Relaxed structures: Si0.25Ge0.75/Si0.71875Ge0.28125 on Si0.25Ge0.75(110)

Each layer is strained to the substrate's lattice, and an alloy is one quasirandom cell.

A superlattice of the two layers (Ge66Si62), relaxed in r2SCAN:
128
Lattice="7.9139 0 0 0 11.192 0 0 0 31.1931" pbc="T T T"
Ge 3.948 0.036 0.949
Ge 0.008 0.014 0.962
Ge 1.99 4.212 0.959
Ge 5.924 4.24 0.976
Si 0.004 5.585 0.988
Si 3.953 5.63 1
Ge 1.993 9.779 0.981
Ge 5.919 9.794 0.993
Ge 7.912 6.964 2.944
Ge 3.96 1.404 2.961
Ge 7.913 1.406 2.967
Ge 1.984 2.836 2.997
Ge 5.932 2.822 2.965
Si 3.957 6.946 2.972
Ge 2.009 8.356 2.963
Ge 5.903 8.373 2.997
Si 2.009 4.238 4.943
Si 3.941 5.601 4.925
Ge 1.982 9.786 4.942
Ge 3.995 11.17 4.944
Ge 7.876 11.166 4.944
Ge 5.905 4.206 4.97
Ge 0.019 5.58 4.953
Si 5.932 9.749 4.972
Ge 3.987 1.431 6.913
Ge 7.887 1.439 6.91
Ge 1.989 2.843 6.892
Si 5.928 2.827 6.927
Ge 3.984 6.977 6.91
Ge 7.886 7.001 6.939
Ge 1.984 8.381 6.923
Si 5.93 8.394 6.902
Ge 3.963 0.013 8.893
Ge 7.909 0.007 8.896
Ge 5.931 4.23 8.877
Ge 1.983 4.258 8.897
Si 3.969 5.626 8.908
Si 7.903 5.605 8.884
Ge 1.987 9.793 8.897
Ge 5.927 9.762 8.881
Ge 7.909 6.967 10.847
Ge 3.963 1.408 10.886
Ge 7.911 1.41 10.889
Ge 1.984 2.841 10.909
Ge 5.934 2.824 10.878
Si 3.962 6.946 10.87
Ge 2.01 8.355 10.868
Ge 5.904 8.37 10.905
Si 3.941 5.606 12.823
Ge 1.987 9.785 12.849
Si 2.012 4.231 12.869
Ge 5.903 4.206 12.887
Ge 0.02 5.58 12.852
Si 5.929 9.756 12.874
Ge 3.995 11.178 12.869
Ge 7.878 11.166 12.862
Ge 7.882 1.421 14.842
Ge 1.989 2.833 14.827
Ge 3.989 6.977 14.809
Ge 7.882 7.022 14.819
Ge 1.987 8.394 14.839
Si 5.927 8.429 14.826
Ge 3.991 1.405 14.864
Si 5.927 2.826 14.852
Si 7.88 0.014 16.789
Si 2.002 4.214 16.793
Si 5.911 4.183 16.779
Si 3.968 5.552 16.756
Ge 7.903 5.577 16.792
Ge 1.976 9.847 16.8
Si 5.938 9.81 16.763
Si 3.991 11.188 16.807
Si 3.962 1.408 18.694
Si 7.908 1.442 18.669
Si 1.992 2.775 18.675
Si 5.921 2.778 18.68
Ge 3.961 6.999 18.683
Si 7.91 7.047 18.69
Si 1.964 8.387 18.703
Si 5.95 8.409 18.677
Si 3.952 -0.001 20.596
Si 2.005 4.159 20.601
Si 5.908 4.185 20.572
Ge 0 5.546 20.565
Si 3.956 5.548 20.617
Si 2.009 9.806 20.577
Si 5.905 9.82 20.574
Ge 0.006 11.189 20.602
Si 0.021 1.411 22.549
Si 3.935 1.378 22.528
Si 1.986 2.773 22.534
Ge 5.927 2.778 22.524
Si 3.961 6.942 22.531
Ge 7.908 6.993 22.524
Ge 2.017 8.382 22.507
Ge 5.895 8.407 22.524
Si 3.954 5.557 24.446
Si 3.978 0.017 24.462
Si 7.891 0.022 24.455
Si 2.008 4.171 24.454
Si 5.904 4.191 24.476
Ge 0.002 5.557 24.495
Ge 1.981 9.833 24.481
Si 5.931 9.836 24.47
Si 7.909 1.44 26.347
Si 3.96 1.407 26.368
Si 1.993 2.77 26.361
Si 5.918 2.779 26.366
Ge 3.957 7 26.385
Si 7.912 7.046 26.386
Si 1.963 8.389 26.395
Si 5.949 8.414 26.368
Si 2.002 4.167 28.273
Si 5.91 4.188 28.255
Ge 0 5.547 28.264
Si 3.955 5.544 28.318
Si 2.005 9.808 28.267
Si 5.909 9.815 28.27
Ge 0.004 11.19 28.283
Si 3.952 11.185 28.27
Si 0.026 1.428 30.216
Si 3.929 1.405 30.175
Si 1.985 2.783 30.194
Ge 5.927 2.777 30.194
Si 3.956 6.943 30.23
Ge 0 6.975 30.241
Ge 2.015 8.37 30.188
Ge 5.898 8.372 30.196
